Relaxed crystal structures

NaCoAs (P4/nmm), relaxed in r2SCAN:
{"group": "P4/nmm", "origin": 2, "cell": {"a": 3.943, "c": 6.732}, "sites": [["Co", "2a", 0.75, 0.25, 0], ["As", "2c", 0.25, 0.25, 0.1896], ["Na", "2c", 0.25, 0.25, 0.6549]]}

Na3Co4As4 (I-43m), relaxed in r2SCAN:
{"group": "I-43m", "cell": {"a": 7.142}, "sites": [["Na", "6b", 0, 0.5, 0.5], ["Co", "8c", 0.1292, 0.1292, 0.1292], ["As", "8c", 0.3117, 0.3117, 0.3117]]}

K2Co4AsTe3 (Amm2), relaxed in r2SCAN:
{"group": "Amm2", "cell": {"a": 5.756, "b": 5.592, "c": 14.977}, "sites": [["K", "2a", 0, 0, 0.9921], ["K", "2b", 0.5, 0, 0.496], ["Co", "8f", 0.226, 0.252, 0.252], ["As", "2a", 0, 0, 0.3432], ["Te", "2b", 0.5, 0, 0.8536], ["Te", "2b", 0.5, 0, 0.15], ["Te", "2a", 0, 0, 0.6301]]}

RbCo4Te4 (C2/m), relaxed in r2SCAN:
{"group": "C2/m", "cell": {"a": 28.99, "b": 5.712, "c": 5.639, "beta": 90.4}, "sites": [["Rb", "4i", 0.25, 0, 0.2491], ["Co", "8j", 0.1094, 0.2402, 0.9789], ["Co", "8j", 0.1099, 0.2415, 0.5194], ["Te", "4i", 0.0558, 0, 0.2509], ["Te", "4i", 0.1723, 0, 0.7455], ["Te", "4i", 0.3373, 0, 0.7515], ["Te", "4i", 0.4484, 0, 0.2569]]}

KCoAs (P4/nmm), relaxed in r2SCAN:
{"group": "P4/nmm", "origin": 2, "cell": {"a": 3.895, "c": 10.666}, "sites": [["Co", "2a", 0.75, 0.25, 0], ["As", "2c", 0.25, 0.25, 0.1169], ["K", "2c", 0.25, 0.25, 0.7118]]}

K3Co8Te8 (P4/mmm), relaxed in r2SCAN:
{"group": "P4/mmm", "cell": {"a": 5.661, "c": 15.759}, "sites": [["K", "1a", 0, 0, 0], ["K", "2e", 0, 0.5, 0.5], ["Co", "8r", 0.2603, 0.2603, 0.2514], ["Te", "4i", 0, 0.5, 0.1477], ["Te", "2g", 0, 0, 0.3523], ["Te", "2h", 0.5, 0.5, 0.3627]]}

K2TlCo8Te8 (P4/mmm), relaxed in r2SCAN:
{"group": "P4/mmm", "cell": {"a": 5.641, "c": 15.577}, "sites": [["Tl", "1a", 0, 0, 0], ["K", "2e", 0, 0.5, 0.5], ["Co", "8r", 0.2603, 0.2603, 0.2482], ["Te", "4i", 0, 0.5, 0.1431], ["Te", "2g", 0, 0, 0.3498], ["Te", "2h", 0.5, 0.5, 0.3609]]}

K4NaCo12Te12 (Cmmm), relaxed in r2SCAN:
{"group": "Cmmm", "cell": {"a": 16.97, "b": 15.67, "c": 5.623}, "sites": [["Na", "2c", 0.5, 0, 0.5], ["K", "4g", 0.3263, 0, 0], ["K", "4h", 0.1455, 0, 0.5], ["Co", "8m", 0.25, 0.25, 0.2289], ["Co", "16r", 0.0831, 0.2589, 0.2289], ["Te", "4i", 0, 0.3715, 0], ["Te", "8p", 0.3392, 0.3563, 0], ["Te", "4j", 0, 0.161, 0.5], ["Te", "8q", 0.3296, 0.1445, 0.5]]}
